Relaxed structures from a DFT study of a Ge vacancy near the interface of SiO2 on Si0.75Ge0.25(001) strained to Si

They can include metastable forms and reference structures, such as a clean host or a free molecule. Learned potentials proposed many of the starting structures, and made any amorphous part.

A periodic cell (Ge19H6O69Si113, charge -2), relaxed in r2SCAN:
207
Lattice="10.8886 0 0 0 10.8886 0 0.5327 0.1803 30.2467" pbc="T T T"
O 2.786 8.23 0.168
O 8.297 2.741 0.266
Si 1.632 7.131 0.627
Si 4.387 4.14 0.675
Si 3.909 9.35 0.661
Si 1.261 1.326 0.751
Si 7.224 1.596 0.799
Si 7.419 7.429 0.798
Si 9.123 9.147 0.787
Si 9.408 3.814 0.867
Si 2.787 5.446 1.879
Si 2.801 0.075 2.003
Si 8.287 5.566 1.995
Si 0.071 8.234 2.001
Si 5.545 8.249 1.994
Si 5.659 2.8 2.094
Si 8.263 10.89 2.139
Si 10.893 2.64 2.217
Si 4.161 6.815 3.31
Si 4.185 1.439 3.367
Si 1.464 4.11 3.358
Si 6.967 4.197 3.436
Si 9.661 6.847 3.413
Si 1.44 9.591 3.379
Si 6.818 9.603 3.461
Si 9.571 1.324 3.576
Si 2.844 2.799 4.749
Si 2.815 8.207 4.714
Si 8.271 2.813 4.836
Ge 0.097 5.454 4.806
Ge 5.5 5.491 4.792
Si 8.26 8.229 4.759
Ge 5.48 0.082 4.852
Ge 0.091 10.855 4.881
Ge 1.484 1.437 6.189
Si 4.147 4.123 6.202
Si 9.614 4.119 6.245
Ge 1.453 6.885 6.209
Ge 6.908 6.885 6.202
Si 4.125 9.534 6.179
Si 9.57 9.525 6.242
Ge 6.887 1.497 6.255
Si 8.257 0.056 7.588
Si 10.977 2.77 7.599
Si 5.516 2.865 7.65
Si 2.82 5.49 7.577
Si 8.255 5.486 7.612
Si 5.504 8.236 7.585
Si 10.893 8.187 7.645
Si 2.811 10.908 7.561
Si 4.144 1.429 8.897
Si 1.459 4.121 8.94
Si 4.179 6.828 8.948
Si 1.44 9.553 8.919
Si 6.907 9.58 8.933
Si 9.598 1.43 8.967
Si 6.874 4.238 9.057
Si 9.48 6.877 9.059
Si 2.859 2.783 10.295
Si 8.259 2.822 10.347
Ge 10.933 5.455 10.322
Si 2.843 8.228 10.274
Ge 5.488 10.94 10.273
Ge 10.965 10.891 10.323
Ge 5.624 5.743 10.548
Si 7.997 8.167 10.478
Si 9.568 9.464 11.626
Ge 1.565 1.355 11.691
Ge 6.891 1.409 11.722
Si 4.249 4.104 11.66
Ge 1.53 6.798 11.69
Si 4.384 9.358 11.659
Si 9.552 4.18 11.784
Si 6.153 7.671 12.414
Si 10.928 8.102 13.003
Si 8.25 10.807 12.993
Si 11.034 2.744 13.055
Si 2.954 5.419 13.07
Si 8.116 5.657 13.102
Si 2.977 10.799 13.079
Si 5.549 2.803 13.156
Si 4.511 6.881 14.136
Si 9.649 1.261 14.244
Si 6.914 9.298 14.213
Si 1.488 9.391 14.278
Si 1.604 4.035 14.402
Si 4.239 1.363 14.521
Si 7.035 4.127 14.498
Si 9.657 6.759 14.492
Si 2.958 8.074 15.538
Si 10.961 10.711 15.561
Si 8.424 2.631 15.686
Ge 5.679 10.788 15.748
Ge 11.133 5.391 15.793
Ge 5.79 5.715 15.807
Si 8.319 8.211 15.774
Si 3.085 2.922 15.928
O 1.107 0.854 16.31
Si 10.123 3.603 16.97
Si 1.884 6.561 17.037
Si 4.029 9.552 16.977
Si 7.338 1.115 17.079
Si 4.239 4.59 17.055
Si 9.45 9.738 17.063
Si 0.854 1.995 17.425
O 2.37 2.589 17.439
Ge 6.976 7.156 17.463
O 3.047 5.57 17.645
O 8.426 10.902 17.648
H 3.084 10.484 17.656
H 9.715 3.95 18.346
O 5.05 3.995 18.35
O 1.162 7.256 18.343
O 6.791 1.977 18.377
O 10.017 8.967 18.413
Si 5.37 8.541 18.553
O 0.367 1.22 18.772
Si 6.36 3.382 19.053
O 7.597 4.444 19.138
Si 10.688 7.663 19.102
O 9.652 6.399 19.165
Si 8.06 6.01 19.331
O 5.942 9.841 19.427
O 4.75 7.539 19.727
Si 10.955 1.231 20.344
O 5.904 3.071 20.57
O 11.105 8.114 20.615
O 9.364 1.177 20.72
O 0.699 2.588 20.932
O 7.807 6.31 20.943
Si 5.657 10.397 20.916
O 4.662 0.779 21.01
O 0.725 10.765 20.966
O 3.3 2.987 21.203
Si 4.586 7.667 21.328
Si 4.755 2.342 21.422
O 7.056 10.889 21.545
Si 10.954 9.41 21.562
O 1.618 4.96 21.651
O 3.067 7.267 21.729
Si 8.616 0.227 21.809
Si 1.831 3.339 21.787
O 4.962 9.19 21.763
O 9.367 9.68 21.805
O 5.552 6.663 22.145
Si 7.053 6.115 22.362
Si 2.357 6.077 22.556
O 7.016 4.563 22.853
O 5.23 2.543 22.966
O 0.772 9.142 22.988
O 8.762 0.902 23.269
O 1.618 2.808 23.3
O 3.5 5.256 23.361
O 7.715 6.975 23.579
O 1.362 6.692 23.669
Si 6.227 3.508 23.802
H 2.062 3.241 24.035
Si 0.665 8.06 24.173
O 10.025 7.729 24.502
O 7.239 2.562 24.634
Si 8.112 1.203 24.707
O 5.366 4.352 24.89
Si 3.953 5.125 24.895
Si 8.571 7.227 24.928
O 7.19 10.822 25.165
O 1.357 8.639 25.498
O 2.773 4.232 25.573
O 4.084 6.583 25.566
O 9.343 1.456 25.728
O 8.69 5.828 25.754
O 7.946 8.384 25.891
O 5.431 8.858 25.976
H 2.814 10.611 26.113
Si 6.881 9.58 26.169
O 0.757 2.731 26.393
Si 4.543 7.679 26.669
Si 2.123 9.445 26.672
Si 10.155 2.259 26.865
Si 2.035 3.602 26.868
O 9.338 3.626 27.205
Si 8.954 5.207 27.229
O 3.228 8.401 27.284
O 3.105 2.644 27.603
O 5.275 4.182 27.669
O 6.92 10.212 27.668
O 1.618 4.816 27.838
O 5.399 6.862 27.784
O 1.059 9.958 27.78
O 10.174 6.048 27.913
O 5.36 1.473 27.988
O 10.344 1.21 28.089
O 7.593 5.378 28.078
Si 4.56 2.848 28.28
Si 6.011 5.47 28.361
Si 6.142 0.259 28.748
Si 0.559 5.563 28.809
Si 11.017 10.8 28.813
O 9.905 9.804 29.448
O 1.353 6.772 29.527
H 7.66 7.391 29.604
O 5.086 10.218 29.551
O 7.205 0.97 29.725
O 4.416 3.149 29.861
O 10.874 4.49 29.859
H 2.322 2.491 30.048
O 5.748 5.391 29.959
O 0.993 0.403 30.075

A periodic cell (Ge19H6O69Si113, charge -4), relaxed in r2SCAN:
207
Lattice="10.8886 0 0 0 10.8886 0 0.5327 0.1803 30.2467" pbc="T T T"
O 2.813 8.217 0.139
O 8.332 2.722 0.244
Si 1.667 7.125 0.643
Si 4.414 4.126 0.691
Si 3.934 9.325 0.677
Si 1.312 1.321 0.771
Si 7.257 1.589 0.807
Si 7.475 7.408 0.804
Si 9.156 9.127 0.785
Si 9.438 3.784 0.885
Si 2.813 5.428 1.874
Si 2.834 0.046 2.013
Si 8.331 5.536 1.996
Si 0.094 8.219 2.005
Si 5.58 8.215 1.97
Si 5.694 2.789 2.095
Si 8.289 10.861 2.124
Si 10.923 2.609 2.222
Si 4.194 6.802 3.287
Si 4.217 1.425 3.363
Si 1.497 4.084 3.353
Si 7.015 4.169 3.437
Si 9.698 6.819 3.417
Si 1.47 9.562 3.386
Si 6.849 9.561 3.444
Si 9.594 1.289 3.568
Si 2.877 2.78 4.744
Si 2.859 8.179 4.692
Si 8.289 8.195 4.746
Ge 5.507 0.04 4.829
Si 8.303 2.774 4.828
Ge 0.143 5.425 4.806
Ge 5.53 5.468 4.775
Ge 0.108 10.823 4.884
Ge 1.516 1.406 6.182
Ge 6.927 1.431 6.235
Si 4.187 4.099 6.198
Si 9.659 4.073 6.229
Ge 1.53 6.852 6.204
Ge 6.941 6.853 6.201
Si 4.15 9.506 6.174
Si 9.596 9.474 6.245
Si 11.016 2.731 7.601
Si 5.555 2.801 7.6
Si 8.294 5.428 7.579
Si 2.896 5.478 7.602
Si 10.939 8.126 7.619
Si 5.523 8.21 7.575
Si 2.83 10.877 7.568
Si 8.267 10.871 7.601
Si 4.167 1.418 8.887
Si 1.506 4.099 8.93
Si 1.453 9.508 8.921
Si 9.631 1.362 8.95
Si 6.898 4.158 8.988
Si 4.285 6.795 8.998
Si 9.505 6.853 9.005
Si 6.925 9.497 8.966
Si 2.914 2.801 10.31
Si 8.294 2.773 10.299
Ge 10.948 5.424 10.284
Si 2.876 8.202 10.278
Ge 10.94 10.811 10.348
Ge 5.504 10.922 10.263
Ge 5.931 5.779 10.544
Si 7.898 7.937 10.474
Si 4.347 4.18 11.612
Si 9.459 9.363 11.589
Ge 1.546 1.37 11.655
Ge 6.893 1.414 11.703
Ge 1.511 6.797 11.668
Si 4.234 9.522 11.706
Si 9.603 4.106 11.752
Si 5.854 8.109 12.709
Si 8.141 5.563 12.931
Si 11.054 2.74 13.024
Si 2.981 5.452 13.026
Si 10.885 8.09 12.983
Si 8.232 10.804 12.98
Si 5.543 2.82 13.136
Si 2.873 10.884 13.114
Si 9.63 1.285 14.223
Si 4.409 6.967 14.212
Si 1.413 9.406 14.275
Si 1.593 4.088 14.367
Si 7.053 4.147 14.436
Si 9.579 6.726 14.414
Si 6.837 9.484 14.356
Si 4.202 1.425 14.524
Si 2.864 8.133 15.61
Si 10.907 10.732 15.558
Si 8.382 2.637 15.679
Si 8.275 8.21 15.739
Ge 11.101 5.434 15.77
Ge 5.789 5.734 15.753
Si 3.048 2.983 15.903
Ge 5.599 10.916 15.875
O 1.08 0.832 16.337
Si 10.099 3.622 16.931
Si 4.239 4.622 17.02
Si 3.965 9.598 17.046
Si 9.408 9.734 17.044
Si 7.324 1.148 17.129
Si 1.854 6.567 17.057
Si 0.828 2.018 17.401
O 2.339 2.621 17.417
Ge 6.946 7.17 17.45
O 3.062 5.607 17.644
O 8.38 10.881 17.667
H 3.039 10.475 17.823
O 5.059 3.997 18.307
H 9.699 3.964 18.315
O 1.146 7.215 18.403
O 10.011 8.966 18.393
O 6.844 2.002 18.467
Si 5.354 8.549 18.556
O 0.356 1.276 18.783
Si 6.35 3.417 19.064
Si 10.665 7.67 19.106
O 7.578 4.481 19.184
O 9.621 6.419 19.198
Si 8.023 6.054 19.338
O 5.943 9.84 19.451
O 4.762 7.544 19.755
Si 10.924 1.262 20.341
O 5.841 3.139 20.578
O 11.078 8.142 20.621
O 9.333 1.19 20.719
Si 5.644 10.412 20.923
O 4.659 0.803 21.008
O 0.646 2.611 20.974
O 7.774 6.36 20.961
O 0.699 10.797 20.969
O 3.255 2.975 21.241
Si 4.58 7.687 21.347
Si 4.729 2.364 21.428
Si 10.938 9.437 21.562
O 7.036 10.898 21.578
O 1.6 4.977 21.657
O 3.058 7.281 21.739
Si 8.598 0.246 21.817
Si 1.79 3.356 21.814
O 4.933 9.217 21.781
O 9.354 9.703 21.827
O 5.535 6.695 22.197
Si 7.039 6.141 22.379
Si 2.345 6.091 22.559
O 7.01 4.58 22.856
O 5.219 2.557 22.971
O 0.777 9.17 22.981
O 8.756 0.932 23.272
O 1.569 2.851 23.335
O 3.481 5.262 23.366
O 7.713 6.983 23.603
O 1.347 6.71 23.667
Si 6.221 3.522 23.802
H 2.029 3.28 24.063
Si 0.668 8.088 24.166
O 10.025 7.772 24.491
O 7.228 2.574 24.638
Si 8.111 1.219 24.716
O 5.362 4.371 24.885
Si 3.946 5.136 24.898
Si 8.585 7.244 24.94
O 7.199 10.83 25.17
O 1.376 8.656 25.485
O 2.776 4.236 25.577
O 4.08 6.598 25.557
O 9.346 1.475 25.726
O 8.737 5.847 25.759
O 7.962 8.397 25.905
O 5.448 8.857 25.971
H 2.851 10.613 26.082
Si 6.892 9.589 26.183
O 0.771 2.73 26.394
Si 4.554 7.682 26.67
Si 2.146 9.463 26.66
Si 10.167 2.265 26.873
Si 2.045 3.603 26.881
O 9.355 3.636 27.197
Si 8.977 5.218 27.24
O 3.241 8.413 27.273
O 3.122 2.646 27.6
O 5.287 4.179 27.656
O 1.08 9.994 27.746
O 6.93 10.215 27.674
O 1.623 4.821 27.833
O 5.405 6.854 27.773
O 10.192 6.051 27.934
O 5.371 1.464 27.973
O 7.597 5.381 28.05
O 10.35 1.211 28.084
Si 4.58 2.842 28.281
Si 6.02 5.463 28.363
Si 6.151 0.261 28.765
Si 0.578 5.559 28.836
Si 11.049 10.812 28.817
O 9.957 9.799 29.439
O 1.383 6.765 29.532
H 7.71 7.352 29.611
O 5.097 10.218 29.555
O 7.219 0.986 29.716
O 4.454 3.138 29.855
O 10.9 4.468 29.862
O 1.054 0.428 30.041
O 5.765 5.38 29.952
H 2.377 2.503 30.087

A periodic cell (Ge19H6O69Si113, charge -4), relaxed in r2SCAN:
207
Lattice="10.8886 0 0 0 10.8886 0 0.5327 0.1803 30.2467" pbc="T T T"
O 2.815 8.216 0.147
O 8.329 2.719 0.244
Si 1.666 7.122 0.643
Si 4.417 4.131 0.681
Si 3.931 9.335 0.672
Si 1.299 1.328 0.759
Si 7.253 1.587 0.811
Si 7.459 7.414 0.8
Si 9.146 9.129 0.795
Si 9.428 3.789 0.884
Si 2.826 5.427 1.869
Si 2.832 0.062 2.002
Si 8.327 5.543 1.998
Si 0.096 8.218 2.002
Si 5.579 8.225 1.975
Si 5.689 2.786 2.095
Si 8.29 10.864 2.135
Si 10.921 2.615 2.217
Si 1.526 4.065 3.338
Si 4.221 6.78 3.3
Si 4.23 1.41 3.37
Si 7.027 4.156 3.436
Si 9.712 6.808 3.418
Si 1.493 9.552 3.372
Si 6.864 9.552 3.452
Si 9.616 1.279 3.573
Si 2.881 8.175 4.694
Ge 5.526 0.038 4.839
Si 2.898 2.777 4.753
Si 8.32 2.761 4.834
Ge 0.151 5.399 4.789
Ge 5.551 5.452 4.79
Si 8.297 8.179 4.751
Ge 0.141 10.817 4.876
Ge 1.517 1.42 6.185
Ge 6.913 1.456 6.247
Si 4.195 4.103 6.221
Si 9.648 4.088 6.229
Ge 1.548 6.831 6.173
Ge 6.941 6.855 6.215
Si 4.161 9.51 6.183
Si 9.602 9.488 6.223
Si 5.591 2.847 7.648
Si 11.016 2.751 7.602
Si 8.259 5.395 7.601
Si 2.942 5.521 7.628
Si 5.478 8.151 7.606
Si 10.992 8.151 7.559
Si 2.854 10.903 7.566
Si 8.278 10.892 7.584
Si 4.192 1.432 8.901
Si 1.563 4.085 8.914
Si 9.617 6.802 8.907
Si 1.491 9.507 8.898
Si 6.915 9.497 8.913
Si 9.63 1.376 8.951
Si 6.815 4.283 9.1
Si 4.409 6.66 9.112
Si 2.91 8.145 10.228
Si 2.986 2.848 10.34
Si 8.26 2.797 10.265
Ge 11.003 5.402 10.267
Si 8.164 8.037 10.288
Ge 10.986 10.838 10.322
Ge 5.522 10.907 10.265
Ge 6.561 6.392 11.301
Si 4.506 4.324 11.476
Ge 1.573 1.404 11.63
Si 9.534 9.407 11.597
Ge 6.885 1.434 11.696
Si 9.638 4.067 11.703
Ge 1.541 6.784 11.659
Si 4.168 9.536 11.672
Si 5.608 8.124 12.851
Si 11.05 2.714 13.014
Si 2.994 5.378 12.971
Si 8.232 5.477 12.963
Si 10.918 8.084 12.97
Si 8.214 10.8 12.954
Si 5.477 2.845 13.077
Si 2.861 10.907 13.099
Si 9.61 1.274 14.209
Si 1.585 4.069 14.346
Si 4.262 6.9 14.296
Si 1.409 9.424 14.268
Si 6.835 9.47 14.344
Si 6.988 4.118 14.421
Si 9.598 6.755 14.414
Si 4.2 1.43 14.51
Si 10.886 10.73 15.546
Si 8.358 2.637 15.655
Ge 11.087 5.412 15.749
Si 2.798 8.146 15.66
Si 8.252 8.196 15.74
Ge 5.756 5.717 15.762
Si 3.026 2.967 15.896
Ge 5.582 10.898 15.852
O 1.053 0.822 16.341
Si 10.07 3.615 16.915
Si 4.206 4.6 17.026
Si 9.39 9.729 17.032
Si 7.297 1.143 17.106
Si 1.811 6.554 17.071
Si 3.955 9.601 17.058
Si 0.8 2.015 17.396
O 2.311 2.615 17.414
Ge 6.917 7.158 17.446
O 3.03 5.597 17.638
O 8.367 10.887 17.642
H 3.053 10.507 17.828
O 5.016 3.979 18.322
H 9.659 3.965 18.294
O 6.814 1.994 18.443
O 1.105 7.183 18.423
O 9.984 8.955 18.382
Si 5.339 8.544 18.562
O 11.21 1.282 18.779
Si 6.318 3.4 19.06
Si 10.625 7.66 19.111
O 7.544 4.468 19.173
O 9.582 6.41 19.199
Si 7.987 6.039 19.335
O 5.937 9.83 19.457
O 4.758 7.533 19.762
Si 10.901 1.261 20.339
O 5.827 3.113 20.577
O 11.036 8.139 20.622
O 9.31 1.191 20.717
Si 5.629 10.403 20.929
O 4.635 0.787 21.009
O 0.63 2.605 20.975
O 7.738 6.343 20.956
O 0.675 10.792 20.956
O 3.239 2.962 21.248
Si 4.711 2.347 21.432
Si 4.567 7.678 21.353
O 1.587 4.971 21.648
Si 10.915 9.437 21.562
O 7.017 10.903 21.583
O 3.042 7.278 21.736
Si 8.578 0.252 21.822
Si 1.774 3.351 21.815
O 4.923 9.207 21.787
O 9.334 9.709 21.838
O 5.516 6.688 22.212
Si 7.02 6.127 22.383
Si 2.327 6.086 22.554
O 6.99 4.566 22.858
O 5.207 2.538 22.973
O 0.77 9.171 22.971
O 8.74 0.946 23.271
O 1.545 2.854 23.337
O 3.462 5.26 23.363
O 7.709 6.969 23.597
O 1.323 6.706 23.656
Si 6.202 3.508 23.806
H 2.001 3.286 24.067
Si 0.657 8.089 24.159
O 10.01 7.791 24.484
Si 8.101 1.216 24.721
O 7.209 2.566 24.651
O 5.339 4.36 24.883
Si 3.928 5.134 24.895
Si 8.581 7.236 24.933
O 7.199 10.817 25.165
O 1.375 8.652 25.473
O 2.753 4.24 25.573
O 4.074 6.596 25.552
O 9.341 1.474 25.723
O 8.755 5.837 25.742
O 7.945 8.377 25.904
O 5.436 8.857 25.975
H 2.843 10.607 26.089
Si 6.886 9.579 26.182
O 0.772 2.714 26.403
Si 4.545 7.677 26.669
Si 2.135 9.454 26.659
Si 10.163 2.257 26.875
Si 2.046 3.591 26.883
O 9.356 3.632 27.195
Si 8.987 5.216 27.229
O 3.229 8.403 27.273
O 3.139 2.638 27.581
O 5.303 4.172 27.649
O 1.061 9.979 27.739
O 6.936 10.21 27.671
O 1.632 4.803 27.847
O 5.399 6.847 27.769
O 10.206 6.046 27.919
O 5.383 1.461 27.975
O 7.606 5.394 28.031
O 10.336 1.199 28.084
Si 4.591 2.839 28.275
Si 6.03 5.461 28.354
Si 6.159 0.254 28.765
Si 0.581 5.552 28.835
Si 11.04 10.801 28.816
O 9.95 9.792 29.446
O 1.386 6.759 29.53
O 5.101 10.208 29.545
H 7.725 7.341 29.605
O 7.226 0.97 29.721
O 4.453 3.144 29.846
O 10.888 4.468 29.857
O 5.789 5.371 29.944
O 1.057 0.421 30.028
H 2.366 2.506 30.07

A periodic cell (Ge19H6O69Si113, charge -3, net moment 1 μB), relaxed in r2SCAN:
207
Lattice="10.8886 0 0 0 10.8886 0 0.5327 0.1803 30.2467" pbc="T T T"
O 8.323 2.717 0.249
O 2.816 8.204 0.151
Si 1.663 7.108 0.626
Si 1.291 1.299 0.742
Si 4.414 4.128 0.667
Si 3.935 9.325 0.656
Si 7.248 1.576 0.793
Si 7.457 7.394 0.786
Si 9.15 9.118 0.782
Si 9.433 3.786 0.862
Si 2.816 5.419 1.87
Si 2.828 0.048 1.997
Si 8.323 5.535 1.994
Si 0.102 8.209 1.996
Si 5.581 8.216 1.971
Si 5.684 2.782 2.083
Si 8.288 10.862 2.126
Si 10.924 2.612 2.202
Si 1.496 4.076 3.345
Si 4.206 6.784 3.292
Si 4.214 1.415 3.355
Si 7.004 4.161 3.434
Si 9.703 6.814 3.409
Si 1.474 9.56 3.377
Si 6.848 9.566 3.445
Si 9.606 1.289 3.559
Si 2.874 2.77 4.741
Si 2.87 8.179 4.695
Si 8.293 8.193 4.744
Ge 5.508 0.044 4.833
Si 8.309 2.766 4.83
Ge 0.137 5.415 4.802
Ge 5.536 5.458 4.785
Ge 0.124 10.829 4.875
Ge 1.516 1.406 6.19
Ge 6.917 1.443 6.241
Si 4.184 4.084 6.195
Si 9.643 4.082 6.237
Ge 1.546 6.831 6.177
Ge 6.949 6.854 6.192
Si 4.162 9.505 6.179
Si 9.607 9.486 6.228
Si 11.018 2.748 7.602
Si 5.571 2.834 7.63
Si 8.237 5.401 7.603
Si 2.925 5.489 7.602
Si 10.994 8.148 7.571
Si 5.507 8.162 7.581
Si 2.853 10.885 7.572
Si 8.28 10.89 7.589
Si 4.185 1.423 8.901
Si 1.56 4.076 8.923
Si 9.613 6.796 8.911
Si 1.498 9.494 8.916
Si 6.919 9.5 8.922
Si 9.605 1.407 8.951
Si 4.422 6.644 9.029
Si 6.717 4.323 9.085
Si 2.939 8.121 10.241
Si 2.986 2.838 10.346
Si 8.208 2.843 10.283
Ge 11.005 5.403 10.269
Si 8.188 8.056 10.297
Ge 5.526 10.911 10.269
Ge 10.984 10.857 10.324
Ge 6.652 6.469 11.417
Si 4.521 4.3 11.479
Ge 1.576 1.402 11.638
Si 9.555 9.421 11.607
Ge 6.884 1.433 11.709
Si 9.638 4.074 11.707
Ge 1.556 6.77 11.665
Si 4.185 9.533 11.677
Si 5.619 8.146 12.894
Si 11.055 2.718 13.018
Si 3.015 5.369 12.973
Si 8.267 5.479 13.01
Si 10.941 8.088 12.971
Si 8.228 10.808 12.962
Si 5.484 2.842 13.093
Si 2.87 10.903 13.103
Si 9.619 1.282 14.218
Si 1.597 4.069 14.349
Si 4.271 6.892 14.309
Si 1.422 9.426 14.276
Si 6.99 4.119 14.44
Si 9.628 6.772 14.438
Si 6.859 9.488 14.367
Si 4.205 1.429 14.521
Si 10.898 10.737 15.553
Si 8.369 2.643 15.666
Si 2.809 8.147 15.665
Ge 11.106 5.411 15.759
Ge 5.766 5.721 15.78
Si 8.27 8.206 15.756
Si 3.033 2.967 15.905
Ge 5.59 10.904 15.864
O 1.07 0.835 16.331
Si 10.083 3.618 16.924
Si 4.214 4.6 17.039
Si 9.406 9.739 17.047
Si 7.306 1.148 17.116
Si 1.822 6.559 17.082
Si 3.965 9.602 17.062
Si 0.81 2.013 17.404
O 2.319 2.62 17.421
Ge 6.93 7.164 17.453
O 3.04 5.6 17.642
O 8.378 10.895 17.646
H 3.055 10.51 17.819
O 5.023 3.979 18.33
H 9.674 3.974 18.301
O 6.818 1.997 18.447
O 1.115 7.191 18.426
O 9.998 8.962 18.39
Si 5.349 8.55 18.57
O 11.212 1.265 18.772
Si 6.327 3.404 19.069
Si 10.636 7.665 19.121
O 7.555 4.47 19.164
O 9.592 6.414 19.196
Si 7.999 6.039 19.337
O 5.944 9.839 19.456
O 4.77 7.535 19.761
Si 10.907 1.26 20.337
O 5.842 3.119 20.585
O 11.044 8.14 20.631
O 9.316 1.196 20.715
O 0.641 2.612 20.948
Si 5.633 10.412 20.929
O 4.638 0.796 21.003
O 7.741 6.343 20.951
O 0.68 10.794 20.96
O 3.248 2.977 21.235
Si 4.715 2.356 21.432
Si 4.572 7.683 21.354
O 1.588 4.978 21.639
Si 10.916 9.441 21.568
O 7.019 10.913 21.582
O 3.047 7.281 21.728
Si 8.582 0.257 21.819
Si 1.778 3.357 21.799
O 4.925 9.214 21.781
O 9.333 9.711 21.832
O 5.523 6.696 22.214
Si 7.024 6.13 22.381
Si 2.331 6.09 22.546
O 6.993 4.57 22.858
O 5.203 2.546 22.975
O 0.76 9.174 22.982
O 8.747 0.949 23.27
O 1.545 2.852 23.318
O 3.467 5.261 23.353
O 7.726 6.973 23.586
O 1.331 6.709 23.652
Si 6.203 3.513 23.805
H 2.009 3.275 24.047
Si 0.662 8.086 24.164
O 10.023 7.773 24.511
O 7.208 2.568 24.648
Si 8.097 1.216 24.714
O 5.343 4.367 24.883
Si 3.927 5.133 24.886
Si 8.581 7.232 24.932
O 7.192 10.816 25.153
O 1.386 8.653 25.474
O 2.755 4.229 25.56
O 4.059 6.591 25.554
O 9.329 1.464 25.732
O 8.729 5.829 25.745
O 7.94 8.376 25.898
O 5.429 8.854 25.96
H 2.835 10.62 26.111
Si 6.879 9.576 26.164
O 0.763 2.711 26.397
Si 4.541 7.677 26.659
Si 2.137 9.454 26.663
Si 10.157 2.252 26.872
Si 2.039 3.589 26.865
O 9.352 3.626 27.202
Si 8.974 5.208 27.226
O 3.234 8.406 27.28
O 3.125 2.637 27.58
O 5.29 4.173 27.648
O 6.925 10.205 27.657
O 1.628 4.806 27.829
O 5.403 6.851 27.759
O 1.056 9.961 27.752
O 10.192 6.046 27.914
O 5.374 1.462 27.972
O 7.602 5.381 28.048
O 10.338 1.197 28.088
Si 4.578 2.84 28.267
Si 6.021 5.462 28.344
Si 6.152 0.251 28.745
Si 0.576 5.551 28.812
Si 11.024 10.787 28.808
O 9.924 9.779 29.436
O 1.377 6.756 29.521
O 5.097 10.207 29.538
H 7.714 7.355 29.589
O 7.222 0.961 29.709
O 4.439 3.141 29.843
O 10.89 4.466 29.843
O 5.766 5.382 29.938
H 2.357 2.457 30.034
O 1.017 0.387 30.053
